Relaxed structures from a DFT study of B on Si's site at the extrinsic stacking fault on (111) in Si (Fd-3m)

They can include metastable forms, forms that only their symmetry keeps from distorting, and reference structures, such as a clean host or a free molecule. Many lattices were held, and may come from another functional. Learned potentials proposed many of the starting structures, and made any amorphous part.

A periodic cell with the fault and a point defect at one site (1 B and 239 Si atoms), relaxed in r2SCAN:
240
Lattice="11.54 -6.6626 0 0 13.3252 0 0 0 31.4439" pbc="T T T"
Si 3.846 0.032 0.062
Si 1.951 3.316 0.062
Si 5.742 3.315 0.062
Si 5.763 -3.297 2.348
Si 9.651 -3.342 2.348
Si 9.582 3.32 2.348
Si 0.026 6.639 2.348
Si 7.667 6.639 2.348
Si 1.931 10.028 2.348
Si 0.005 0.003 2.352
Si 7.687 0.003 2.352
Si 3.846 0.253 2.431
Si 2.143 3.205 2.431
Si 5.55 3.205 2.431
Si 3.847 6.656 2.352
Si 7.694 -4.442 3.119
Si 1.969 -1.054 3.114
Si 5.724 -1.054 3.114
Si 9.619 -1.112 3.12
Si 0.073 2.232 3.114
B 3.846 2.22 3.125
Si 7.62 2.232 3.114
Si 1.95 5.485 3.114
Si 5.744 5.484 3.115
Si 9.614 5.55 3.12
Si 0 8.884 3.119
Si 3.847 8.887 3.12
Si 3.847 2.22 5.204
Si 7.693 -4.442 5.471
Si 1.922 -1.098 5.465
Si 5.771 -1.098 5.465
Si 9.621 -1.113 5.473
Si 0.01 2.212 5.465
Si 7.683 2.213 5.465
Si 1.935 5.546 5.465
Si 5.758 5.546 5.466
Si 9.613 5.549 5.473
Si 0 8.883 5.472
Si 3.846 8.887 5.473
Si 1.972 1.138 6.204
Si 5.722 1.138 6.204
Si 3.847 4.384 6.204
Si 9.62 -5.551 6.251
Si 3.847 -2.213 6.25
Si 7.69 -2.218 6.251
Si 9.613 1.111 6.252
Si 0.008 4.437 6.251
Si 7.686 4.437 6.251
Si 1.924 7.768 6.252
Si 5.769 7.768 6.252
Si 0.003 11.107 6.252
Si 9.618 -5.552 8.605
Si 3.847 -2.218 8.605
Si 7.692 -2.22 8.605
Si 1.941 1.12 8.569
Si 5.753 1.12 8.569
Si 9.615 1.11 8.605
Si 0.002 4.44 8.605
Si 3.847 4.421 8.569
Si 7.691 4.44 8.605
Si 1.924 7.771 8.605
Si 5.769 7.77 8.605
Si 0.002 11.105 8.605
Si 9.617 -3.331 9.392
Si 0.015 0.008 9.373
Si 3.847 0.005 9.387
Si 7.679 0.008 9.374
Si 1.928 3.328 9.387
Si 5.766 3.328 9.387
Si 9.617 3.332 9.392
Si 3.846 6.645 9.374
Si -0.001 6.661 9.392
Si 7.694 6.661 9.392
Si 1.925 9.993 9.392
Si 5.769 9.993 9.392
Si 5.77 -3.332 11.745
Si 9.617 -3.331 11.745
Si 0.006 0.003 11.733
Si 3.847 0.002 11.741
Si 7.687 0.003 11.733
Si 1.925 3.33 11.741
Si 5.769 3.33 11.742
Si 9.617 3.331 11.745
Si 0 6.662 11.745
Si 3.847 6.655 11.733
Si 7.694 6.662 11.745
Si 1.924 9.994 11.745
Si 7.693 -4.442 12.537
Si 1.925 -1.109 12.535
Si 5.769 -1.109 12.535
Si 9.612 -1.108 12.531
Si 0.002 2.221 12.535
Si 3.847 2.221 12.538
Si 7.692 2.221 12.536
Si 1.924 5.55 12.536
Si 5.77 5.55 12.536
Si 9.622 5.554 12.531
Si 0 8.883 12.537
Si 3.847 8.878 12.531
Si 7.694 -4.442 14.911
Si 1.924 -1.11 14.91
Si 5.77 -1.11 14.91
Si 9.615 -1.109 14.907
Si 0.001 2.221 14.91
Si 3.847 2.221 14.912
Si 7.693 2.221 14.91
Si 1.924 5.552 14.91
Si 5.77 5.552 14.91
Si 9.619 5.553 14.907
Si 0 8.884 14.911
Si 3.847 8.881 14.907
Si 5.77 -3.332 15.701
Si 9.617 -3.331 15.701
Si 0.001 0 15.703
Si 3.847 0 15.704
Si 7.693 0 15.703
Si 1.924 3.331 15.704
Si 5.77 3.331 15.704
Si 9.617 3.332 15.702
Si 0 6.662 15.702
Si 3.847 6.662 15.704
Si 7.694 6.662 15.702
Si 1.924 9.994 15.701
Si 5.77 -3.331 18.054
Si 9.617 -3.331 18.054
Si 0.001 0 18.056
Si 3.847 0 18.057
Si 7.693 0 18.056
Si 1.924 3.332 18.057
Si 5.77 3.332 18.057
Si 9.617 3.332 18.054
Si 0 6.663 18.055
Si 3.847 6.663 18.056
Si 7.694 6.663 18.054
Si 1.924 9.994 18.054
Si 9.617 -5.552 18.848
Si 3.847 -2.221 18.848
Si 7.693 -2.221 18.848
Si 1.923 1.11 18.85
Si 5.771 1.11 18.85
Si 9.617 1.111 18.848
Si 0 4.442 18.848
Si 7.694 4.442 18.848
Si 1.923 7.773 18.848
Si 5.771 7.773 18.848
Si 0.001 11.104 18.848
Si 3.847 4.442 18.85
Si 9.617 -5.552 21.223
Si 3.847 -2.221 21.222
Si 7.693 -2.22 21.223
Si 1.923 1.11 21.225
Si 5.771 1.11 21.225
Si 9.617 1.111 21.223
Si 0 4.442 21.222
Si 3.847 4.443 21.225
Si 7.694 4.442 21.222
Si 1.924 7.773 21.223
Si 5.77 7.773 21.223
Si 0.001 11.105 21.223
Si 5.77 -3.331 22.015
Si 9.617 -3.331 22.016
Si -0.001 0 22.019
Si 3.847 0 22.016
Si 7.695 -0.001 22.019
Si 1.923 3.332 22.016
Si 5.771 3.332 22.016
Si 9.617 3.332 22.016
Si 0 6.663 22.016
Si 3.847 6.665 22.019
Si 7.694 6.663 22.016
Si 1.924 9.994 22.016
Si 5.77 -3.33 24.37
Si 9.618 -3.331 24.37
Si 3.847 0 24.37
Si 7.696 -0.001 24.375
Si 1.924 3.332 24.37
Si 5.77 3.332 24.37
Si 9.617 3.332 24.37
Si 0.001 6.663 24.37
Si 3.847 6.665 24.376
Si 7.693 6.663 24.37
Si 11.538 6.662 24.376
Si 1.924 9.995 24.37
Si 7.694 -4.441 25.157
Si 1.924 -1.111 25.16
Si 5.77 -1.11 25.16
Si 9.621 -1.112 25.165
Si 0 2.222 25.16
Si 3.847 2.221 25.157
Si 7.694 2.222 25.16
Si 1.923 5.553 25.16
Si 5.771 5.553 25.16
Si 9.613 5.55 25.165
Si 0 8.884 25.158
Si 3.847 8.889 25.165
Si 7.694 -4.441 27.513
Si 1.924 -1.108 27.516
Si 5.77 -1.108 27.516
Si 9.626 -1.115 27.524
Si 0.003 2.221 27.517
Si 3.847 2.221 27.512
Si 7.691 2.22 27.516
Si 9.608 5.547 27.524
Si 1.925 5.551 27.517
Si 5.769 5.551 27.517
Si 0 8.884 27.514
Si 3.847 8.894 27.524
Si 9.617 -5.553 28.302
Si 3.847 -2.207 28.322
Si 7.695 -2.22 28.302
Si 1.925 1.111 28.305
Si 5.769 1.111 28.304
Si 9.617 1.11 28.302
Si 0.012 4.436 28.322
Si 3.847 4.441 28.305
Si 7.682 4.435 28.322
Si 1.924 7.775 28.302
Si 5.769 7.775 28.302
Si -0.001 11.105 28.302
Si 3.847 -2.19 30.686
Si 7.696 -2.219 30.656
Si 1.934 1.118 30.659
Si 5.758 1.117 30.658
Si 9.616 1.107 30.657
Si 0.027 4.427 30.686
Si 3.847 4.429 30.659
Si 7.666 4.426 30.686
Si 11.538 4.444 30.657
Si 1.926 7.774 30.657
Si 5.768 7.774 30.656
Si 9.617 7.771 30.656
Si 5.768 -3.327 31.44
Si 9.622 -3.331 31.44
Si 0.007 0.004 31.441
Si 7.686 0.004 31.44
Si 9.611 3.331 31.44
Si 0.003 6.659 31.44
Si 3.847 6.655 31.441
Si 7.691 6.658 31.44
Si 1.926 9.999 31.44

A periodic cell with the fault and a point defect at one site (1 B and 239 Si atoms), relaxed in r2SCAN:
240
Lattice="11.54 -6.6626 0 0 13.3252 0 0 0 31.4439" pbc="T T T"
Si 0 -0.001 2.064
Si 5.774 -3.333 2.333
Si 9.629 -3.336 2.325
Si 3.837 -0.008 2.325
Si 7.694 0.001 2.332
Si 1.911 3.326 2.326
Si 5.766 3.329 2.334
Si 9.615 3.344 2.325
Si 0 6.668 2.333
Si 3.846 6.663 2.332
Si 7.703 6.655 2.325
Si 1.925 10.007 2.325
Si 7.701 -4.446 3.111
Si 1.875 -1.082 3.064
Si 5.767 -1.109 3.112
Si 9.618 -1.114 3.112
Si 0 2.164 3.064
Si 3.839 2.216 3.111
Si 7.696 2.224 3.112
Si 1.923 5.548 3.112
Si 5.774 5.554 3.112
Si 9.665 5.58 3.065
Si 0 8.892 3.111
Si 3.844 8.886 3.112
Si 1.906 -1.101 5.429
Si 0 2.201 5.429
Si 9.634 5.562 5.43
Si 7.696 -4.443 5.465
Si 5.768 -1.11 5.465
Si 9.617 -1.112 5.465
Si 3.844 2.219 5.465
Si 7.695 2.222 5.465
Si 1.923 5.55 5.465
Si 5.771 5.553 5.465
Si 0 8.887 5.465
Si 3.845 8.885 5.465
Si 9.621 -5.555 6.248
Si 3.832 -2.212 6.234
Si 1.919 1.108 6.248
Si 0 4.425 6.234
Si 7.708 4.451 6.234
Si 0 11.11 6.248
Si 7.692 -2.222 6.253
Si 5.77 1.112 6.253
Si 9.618 1.11 6.253
Si 3.848 4.441 6.253
Si 1.922 7.773 6.253
Si 5.77 7.775 6.253
Si 9.619 -5.553 8.604
Si 3.841 -2.217 8.595
Si 7.693 -2.221 8.608
Si 1.922 1.11 8.604
Si 5.77 1.111 8.608
Si 9.617 1.111 8.608
Si 0 4.435 8.595
Si 3.847 4.442 8.608
Si 7.7 4.445 8.595
Si 1.923 7.773 8.608
Si 5.77 7.773 8.608
Si 0 11.106 8.604
Si 5.766 -3.329 9.389
Si 9.617 -3.333 9.393
Si 0 0 9.396
Si 3.845 0 9.393
Si 7.693 0 9.395
Si 1.923 3.33 9.393
Si 5.775 3.334 9.389
Si 9.618 3.333 9.393
Si 0 6.657 9.389
Si 3.847 6.663 9.395
Si 7.695 6.663 9.393
Si 1.923 9.995 9.393
Si 5.768 -3.33 11.745
Si 9.617 -3.331 11.748
Si 0 0 11.75
Si 3.846 0 11.748
Si 7.693 0 11.749
Si 1.923 3.331 11.748
Si 5.773 3.333 11.745
Si 9.617 3.332 11.748
Si 0 6.66 11.745
Si 3.847 6.663 11.749
Si 7.694 6.663 11.748
Si 1.924 9.995 11.748
Si 7.692 -4.441 12.539
Si 1.923 -1.11 12.542
Si 5.77 -1.11 12.541
Si 9.617 -1.111 12.541
Si 0 2.221 12.542
Si 3.848 2.222 12.539
Si 7.694 2.221 12.541
Si 1.923 5.552 12.541
Si 5.771 5.553 12.541
Si 9.617 5.552 12.542
Si 0 8.882 12.539
Si 3.846 8.884 12.541
Si 7.693 -4.441 14.915
Si 1.924 -1.11 14.917
Si 5.77 -1.11 14.916
Si 9.617 -1.11 14.916
Si 0 2.221 14.917
Si 3.847 2.221 14.915
Si 7.694 2.221 14.916
Si 1.923 5.552 14.916
Si 5.77 5.552 14.916
Si 9.617 5.552 14.917
Si 0 8.883 14.915
Si 3.847 8.884 14.916
Si 5.77 -3.331 15.709
Si 9.617 -3.331 15.709
Si 0 0 15.709
Si 3.847 0 15.709
Si 7.694 0 15.709
Si 1.924 3.332 15.709
Si 5.77 3.331 15.709
Si 9.617 3.331 15.709
Si 0 6.663 15.708
Si 3.847 6.663 15.709
Si 7.693 6.663 15.709
Si 1.924 9.994 15.709
Si 5.77 -3.331 18.061
Si 9.617 -3.331 18.062
Si 0 0 18.061
Si 3.847 0 18.062
Si 7.694 0 18.061
Si 1.923 3.332 18.062
Si 5.77 3.331 18.061
Si 9.616 3.331 18.062
Si 0 6.663 18.061
Si 3.847 6.663 18.061
Si 7.693 6.662 18.062
Si 1.924 9.994 18.062
Si 9.616 -5.552 18.853
Si 3.848 -2.221 18.857
Si 7.693 -2.221 18.854
Si 1.924 1.111 18.853
Si 5.77 1.111 18.854
Si 9.617 1.11 18.854
Si 0 4.443 18.857
Si 3.847 4.442 18.854
Si 7.693 4.441 18.857
Si 1.923 7.773 18.854
Si 5.77 7.773 18.854
Si 0 11.104 18.853
Si 9.617 -5.552 21.227
Si 3.849 -2.222 21.233
Si 7.694 -2.221 21.228
Si 1.924 1.11 21.227
Si 5.77 1.11 21.228
Si 9.617 1.111 21.228
Si 0 4.444 21.233
Si 3.847 4.441 21.228
Si 7.692 4.441 21.233
Si 1.924 7.773 21.228
Si 5.771 7.773 21.228
Si 0 11.104 21.227
Si 5.774 -3.334 22.028
Si 9.616 -3.332 22.022
Si 0 0 22.019
Si 3.847 0 22.022
Si 7.694 0 22.021
Si 1.924 3.331 22.022
Si 5.767 3.329 22.027
Si 9.617 3.331 22.022
Si 0 6.667 22.027
Si 3.847 6.662 22.021
Si 7.694 6.663 22.022
Si 1.923 9.993 22.022
Si 5.779 -3.337 24.385
Si 9.619 -3.333 24.377
Si 0 0 24.372
Si 3.845 -0.001 24.377
Si 7.694 0 24.375
Si 1.922 3.33 24.377
Si 5.762 3.326 24.385
Si 9.617 3.333 24.377
Si 0 6.673 24.385
Si 3.847 6.662 24.375
Si 7.695 6.662 24.377
Si 1.923 9.996 24.377
Si 7.705 -4.449 25.182
Si 1.922 -1.11 25.163
Si 5.771 -1.112 25.162
Si 9.618 -1.11 25.162
Si 0 2.219 25.164
Si 3.836 2.214 25.182
Si 7.692 2.221 25.162
Si 1.923 5.553 25.162
Si 5.77 5.551 25.162
Si 9.618 5.553 25.164
Si 0 8.896 25.182
Si 3.848 8.883 25.162
Si 7.72 -4.457 27.546
Si 1.912 -1.104 27.518
Si 5.77 -1.113 27.517
Si 9.62 -1.11 27.517
Si 0 2.207 27.518
Si 3.821 2.205 27.545
Si 7.692 2.223 27.517
Si 5.771 5.549 27.517
Si 1.921 5.553 27.517
Si 9.628 5.559 27.518
Si 0 8.914 27.545
Si 3.849 8.886 27.517
Si 3.84 -2.217 28.301
Si 7.696 -2.225 28.301
Si 5.765 1.11 28.3
Si 9.619 1.115 28.3
Si 0 4.433 28.301
Si 3.844 4.437 28.301
Si 7.701 4.446 28.301
Si 1.921 7.777 28.3
Si 5.775 7.773 28.3
Si 9.645 -5.568 28.365
Si 1.896 1.094 28.364
Si 0 11.137 28.365
Si 9.836 -5.679 30.734
Si 3.841 -2.217 30.656
Si 7.72 -2.244 30.652
Si 1.703 0.984 30.734
Si 5.736 1.1 30.652
Si 9.625 1.145 30.652
Si 0 4.435 30.656
Si 3.82 4.418 30.652
Si 7.699 4.445 30.656
Si 1.916 7.808 30.652
Si 5.803 7.763 30.652
Si 0 11.359 30.735
Si 9.643 -3.4 31.418
Si 5.772 -3.332 31.424
B 0 0.001 31.43
Si 3.774 0.012 31.418
Si 7.694 0 31.423
Si 1.897 3.262 31.419
Si 5.768 3.33 31.424
Si 9.663 3.388 31.418
Si 0.001 6.665 31.424
Si 3.847 6.662 31.423
Si 7.765 6.674 31.418
Si 1.877 10.051 31.418
